Relaxed point defects in ZrCu2Si2 (P4/nmm)

Each is one defect in a periodic cell, named by the atoms that it adds and removes. Nearby atoms may have rearranged, and its site needn't be the most stable one. Unless it was free, the lattice is the bulk crystal's, which may come from another functional.

One interstitial H atom (Cu16HSi16Zr8), relaxed in r2SCAN with the lattice free:
41
Lattice="-0.0191 -7.5542 -0.1346 -3.5945 -3.6096 9.8915 -14.871 -14.7953 19.4535" pbc="T T T"
Cu -0.742 -4.619 1.252
Cu -0.768 -0.814 1.339
Cu -2.758 -8.408 4.769
Cu -2.724 -4.639 4.869
Si -2.804 -10.314 6.118
Si -2.8 -6.56 6.207
Zr -4.779 -12.258 7.083
Zr -4.771 -8.462 7.183
Si -6.346 -12.173 9.694
Si -4.723 -10.147 9.732
Si -6.333 -8.38 9.761
Si -4.704 -6.376 9.795
Cu -8.236 -12.065 10.963
Cu -8.151 -8.14 11.126
H -8.126 -9.815 11.602
Zr -6.285 -10.056 12.341
Zr -6.255 -6.319 12.364
Si -8.246 -12.022 13.231
Si -8.248 -15.715 13.262
Cu -10.219 -15.797 14.534
Cu -10.19 -12.038 14.582
Cu -8.307 -13.872 14.651
Cu -8.282 -10.138 14.659
Si -10.238 -17.721 15.882
Si -10.24 -13.933 15.981
Zr -12.207 -19.646 16.879
Zr -12.234 -15.862 16.904
Cu -10.266 -17.708 18.129
Cu -10.272 -13.934 18.231
Si -12.269 -13.965 19.299
Si -13.722 -19.651 19.408
Si -12.169 -17.603 19.387
Si -13.835 -15.877 19.411
Zr -13.728 -17.492 21.994
Zr -13.616 -13.704 22.048
Si -15.661 -19.413 22.962
Si -15.656 -15.627 23.031
Cu -15.705 -21.325 24.34
Cu -15.695 -17.531 24.406
Cu -17.827 -25.181 27.782
Cu -17.735 -21.407 27.909
